Relaxed structures: Fm-3m BaO(100) on Cmc21 BaZnF4(010)

6 cells of BaO(100) on 4 of BaZnF4(010), with [001] along [001]; the film is strained by +4.5% and +1.8% in the plane and −1.7% along its normal. The learned potential PET-MAD placed the film on the substrate, for up to three pairs of terminations. DFT then relaxed up to 6 Å on each side of the interface, with the rest of the substrate held and the rest of the film rigid, and the same atoms of each slab alone.

The interface (66 Ba, 96 F, 42 O and 24 Zn atoms), relaxed in r2SCAN+rVV10:
228
Lattice="0 5.7647 0 -16.8513 0 0 0 0 51.84" pbc="T T F"
F -14.747 4.337 6.632
F -10.534 4.337 6.632
F -6.321 4.337 6.632
F -2.108 4.337 6.632
F -14.745 1.526 7.059
F -10.532 1.526 7.059
F -6.319 1.526 7.059
F -2.107 1.526 7.059
Ba -12.641 2.943 7.572
Ba -8.428 2.943 7.572
Ba -4.216 2.943 7.572
Ba -0.003 2.943 7.572
Zn -14.745 5.641 8.07
Zn -10.532 5.641 8.07
Zn -6.32 5.641 8.07
Zn -2.107 5.641 8.07
F -12.638 5.594 8.325
F -8.425 5.594 8.325
F -4.212 5.594 8.325
F 0.001 5.594 8.325
F -14.744 3.821 9.156
F -10.531 3.821 9.156
F -6.318 3.821 9.156
F -2.105 3.821 9.156
F -14.744 0.862 9.819
F -10.531 0.862 9.819
F -6.318 0.862 9.819
F -2.105 0.862 9.819
F -12.637 2.649 10.559
F -8.425 2.649 10.559
F -4.212 2.649 10.559
F 0.001 2.649 10.559
Zn -14.745 2.677 10.754
Zn -10.532 2.677 10.754
Zn -6.319 2.677 10.754
Zn -2.106 2.677 10.754
Ba -12.639 5.754 11.535
Ba -8.426 5.754 11.535
Ba -4.213 5.754 11.535
Ba 0 5.754 11.535
F -14.745 4.236 11.924
F -10.532 4.236 11.924
F -6.319 4.236 11.924
F -2.106 4.236 11.924
F -14.745 1.475 12.328
F -10.532 1.475 12.328
F -6.319 1.475 12.328
F -2.106 1.475 12.328
F -12.639 4.358 13.756
F -8.426 4.358 13.756
F -4.213 4.358 13.756
F 0 4.358 13.756
F -12.639 1.354 14.16
F -8.426 1.354 14.16
F -4.213 1.354 14.16
F 0 1.354 14.16
Ba -14.745 2.872 14.549
Ba -10.532 2.872 14.549
Ba -6.319 2.872 14.549
Ba -2.106 2.872 14.549
Zn -12.639 5.557 15.342
Zn -8.426 5.557 15.342
Zn -4.213 5.557 15.342
Zn 0 5.557 15.342
F -14.745 5.519 15.515
F -10.532 5.519 15.515
F -6.319 5.519 15.515
F -2.106 5.519 15.515
F -12.639 3.696 16.224
F -8.426 3.696 16.224
F -4.213 3.696 16.224
F 0 3.696 16.224
F -12.639 0.813 17.023
F -8.426 0.813 17.023
F -4.213 0.813 17.023
F 0 0.813 17.023
F -14.745 2.636 17.732
F -10.532 2.636 17.732
F -6.319 2.636 17.732
F -2.106 2.636 17.732
Zn -12.639 2.674 17.905
Zn -8.426 2.674 17.905
Zn -4.213 2.674 17.905
Zn 0 2.674 17.905
Ba -14.745 5.754 18.698
Ba -10.532 5.754 18.698
Ba -6.319 5.754 18.698
Ba -2.106 5.754 18.698
F -12.639 4.236 19.087
F -8.426 4.236 19.087
F -4.213 4.236 19.087
F 0 4.236 19.087
F -12.639 1.475 19.491
F -8.426 1.475 19.491
F -4.213 1.475 19.491
F 0 1.475 19.491
F -14.745 4.358 20.919
F -10.532 4.358 20.919
F -6.319 4.358 20.919
F -2.106 4.358 20.919
F -14.745 1.354 21.323
F -10.532 1.354 21.323
F -6.319 1.354 21.323
F -2.106 1.354 21.323
Ba -12.68 2.86 21.741
Ba -8.397 2.871 21.715
Ba -4.167 2.86 21.726
Ba -0.036 2.858 21.732
Zn -10.557 5.566 22.413
F -4.171 5.527 22.55
Zn -14.842 5.558 22.507
Zn -6.202 5.56 22.477
F -8.396 5.55 22.621
F -0.029 5.519 22.571
Zn -2.102 5.568 22.58
F -12.676 5.527 22.671
F -2.113 3.725 23.517
F -14.786 3.753 23.5
F -6.274 3.779 23.485
F -10.528 3.89 23.494
F -10.56 0.976 23.975
F -14.801 0.929 24.124
F -6.227 0.89 24.124
F -2.091 1.02 24.136
F -8.445 2.647 24.654
F -12.581 2.677 24.823
Zn -10.501 2.688 25.099
Zn -14.711 2.687 25.228
Zn -6.388 2.661 25.163
Zn -2.143 2.696 25.299
Ba -8.47 5.63 25.293
F -16.775 2.713 25.425
F -4.349 2.684 25.377
Ba -12.559 5.676 25.441
Ba -16.77 5.735 26.141
Ba -4.42 5.737 26.19
F -10.487 4.247 26.253
F -6.579 4.231 26.305
F -14.546 4.308 26.293
F -2.173 4.369 26.265
F -10.396 1.363 26.504
F -14.41 1.361 26.645
F -6.756 1.384 26.637
F -2.16 1.368 26.735
O -4.926 5.598 28.687
O -16.462 5.732 28.657
Ba -5.501 2.947 28.836
Ba -16.403 2.835 28.922
Ba -10.925 2.906 28.924
Ba -13.667 5.687 29.04
Ba -8.285 5.747 29.008
Ba -2.295 5.665 29.125
O -13.492 3.167 29.233
O -8.023 3.225 29.186
O -10.896 5.68 29.181
O -1.99 3.174 29.322
O -5.296 2.758 31.494
Ba -5.26 0.015 31.578
O -8.031 0.056 31.567
O -16.408 2.663 31.629
O -13.787 0.002 31.66
O -2.481 0.016 31.732
Ba -13.671 2.837 31.706
O -10.843 2.772 31.67
Ba -2.483 2.822 31.682
Ba -8.108 2.869 31.691
Ba -16.482 5.759 31.691
Ba -10.92 5.762 31.704
Ba -16.485 2.872 34.387
O -13.677 2.872 34.387
Ba -10.868 2.872 34.387
O -8.06 2.872 34.387
Ba -5.251 2.872 34.387
O -2.443 2.872 34.387
O -16.485 5.754 34.387
Ba -13.677 5.754 34.387
O -10.868 5.754 34.387
Ba -8.06 5.754 34.387
O -5.251 5.754 34.387
Ba -2.443 5.754 34.387
O -16.485 2.872 37.099
Ba -13.677 2.872 37.099
O -10.868 2.872 37.099
Ba -8.06 2.872 37.099
O -5.251 2.872 37.099
Ba -2.443 2.872 37.099
Ba -16.485 5.754 37.099
O -13.677 5.754 37.099
Ba -10.868 5.754 37.099
O -8.06 5.754 37.099
Ba -5.251 5.754 37.099
O -2.443 5.754 37.099
Ba -16.485 2.872 39.81
O -13.677 2.872 39.81
Ba -10.868 2.872 39.81
O -8.06 2.872 39.81
Ba -5.251 2.872 39.81
O -2.443 2.872 39.81
O -16.485 5.754 39.81
Ba -13.677 5.754 39.81
O -10.868 5.754 39.81
Ba -8.06 5.754 39.81
O -5.251 5.754 39.81
Ba -2.443 5.754 39.81
Ba -16.488 0.024 42.539
Ba -10.871 0.024 42.539
Ba -5.254 0.024 42.539
Ba -13.68 2.906 42.539
Ba -8.062 2.906 42.539
Ba -2.445 2.906 42.539
O -16.49 2.875 42.589
O -10.873 2.875 42.589
O -5.255 2.875 42.589
O -13.681 5.758 42.589
O -8.064 5.758 42.589
O -2.447 5.758 42.589
O -13.702 2.604 45.083
O -8.085 2.604 45.083
O -2.468 2.604 45.083
O -16.51 5.486 45.083
O -10.893 5.486 45.083
O -5.276 5.486 45.083
Ba -13.673 0.058 45.21
Ba -8.056 0.058 45.21
Ba -2.439 0.058 45.21
Ba -16.482 2.94 45.21
Ba -10.865 2.94 45.21
Ba -5.248 2.94 45.21

The strained slab of Fm-3m BaO(100) alone (42 Ba and 42 O atoms), relaxed in r2SCAN+rVV10:
84
Lattice="0 5.7647 0 -16.8513 0 0 0 0 30.24" pbc="T T F"
Ba -13.676 0.025 7.034
Ba -8.061 0.025 7.034
Ba -2.444 0.024 7.034
Ba -16.488 2.908 7.033
Ba -10.871 2.907 7.034
Ba -5.252 2.907 7.034
O -13.683 2.622 7.151
O -8.068 2.619 7.151
O -2.451 2.622 7.15
O -16.498 5.502 7.15
O -10.882 5.505 7.15
O -5.262 5.503 7.15
O -16.488 2.829 9.629
O -10.871 2.833 9.629
O -5.253 2.828 9.629
O -13.679 5.715 9.629
O -8.062 5.71 9.629
O -2.445 5.71 9.629
Ba -16.486 0.015 9.69
Ba -10.868 0.013 9.691
Ba -5.252 0.016 9.69
Ba -13.678 2.896 9.69
Ba -8.06 2.898 9.69
Ba -2.443 2.898 9.691
Ba -16.486 2.853 12.409
O -13.677 2.853 12.409
Ba -10.869 2.853 12.409
O -8.06 2.853 12.409
Ba -5.252 2.853 12.409
O -2.443 2.853 12.409
O -16.486 5.735 12.409
Ba -13.677 5.735 12.409
O -10.869 5.735 12.409
Ba -8.06 5.735 12.409
O -5.252 5.735 12.409
Ba -2.443 5.735 12.409
O -16.486 2.853 15.121
Ba -13.677 2.853 15.121
O -10.869 2.853 15.121
Ba -8.06 2.853 15.121
O -5.252 2.853 15.121
Ba -2.443 2.853 15.121
Ba -16.486 5.735 15.121
O -13.677 5.735 15.121
Ba -10.869 5.735 15.121
O -8.06 5.735 15.121
Ba -5.252 5.735 15.121
O -2.443 5.735 15.121
Ba -16.486 2.853 17.832
O -13.677 2.853 17.832
Ba -10.869 2.853 17.832
O -8.06 2.853 17.832
Ba -5.252 2.853 17.832
O -2.443 2.853 17.832
O -16.486 5.735 17.832
Ba -13.677 5.735 17.832
O -10.869 5.735 17.832
Ba -8.06 5.735 17.832
O -5.252 5.735 17.832
Ba -2.443 5.735 17.832
Ba -16.488 0.005 20.561
Ba -10.871 0.005 20.561
Ba -5.254 0.005 20.561
O -16.49 2.856 20.611
Ba -13.68 2.887 20.561
O -10.873 2.856 20.611
Ba -8.063 2.887 20.561
O -5.256 2.856 20.611
Ba -2.446 2.887 20.561
O -13.681 5.739 20.611
O -8.064 5.739 20.611
O -2.447 5.739 20.611
O -13.702 2.585 23.105
O -8.085 2.585 23.105
O -2.468 2.585 23.105
O -16.511 5.467 23.105
O -10.894 5.467 23.105
O -5.277 5.467 23.105
Ba -13.674 0.039 23.232
Ba -8.057 0.039 23.232
Ba -2.44 0.039 23.232
Ba -16.482 2.921 23.232
Ba -10.865 2.921 23.232
Ba -5.248 2.921 23.232
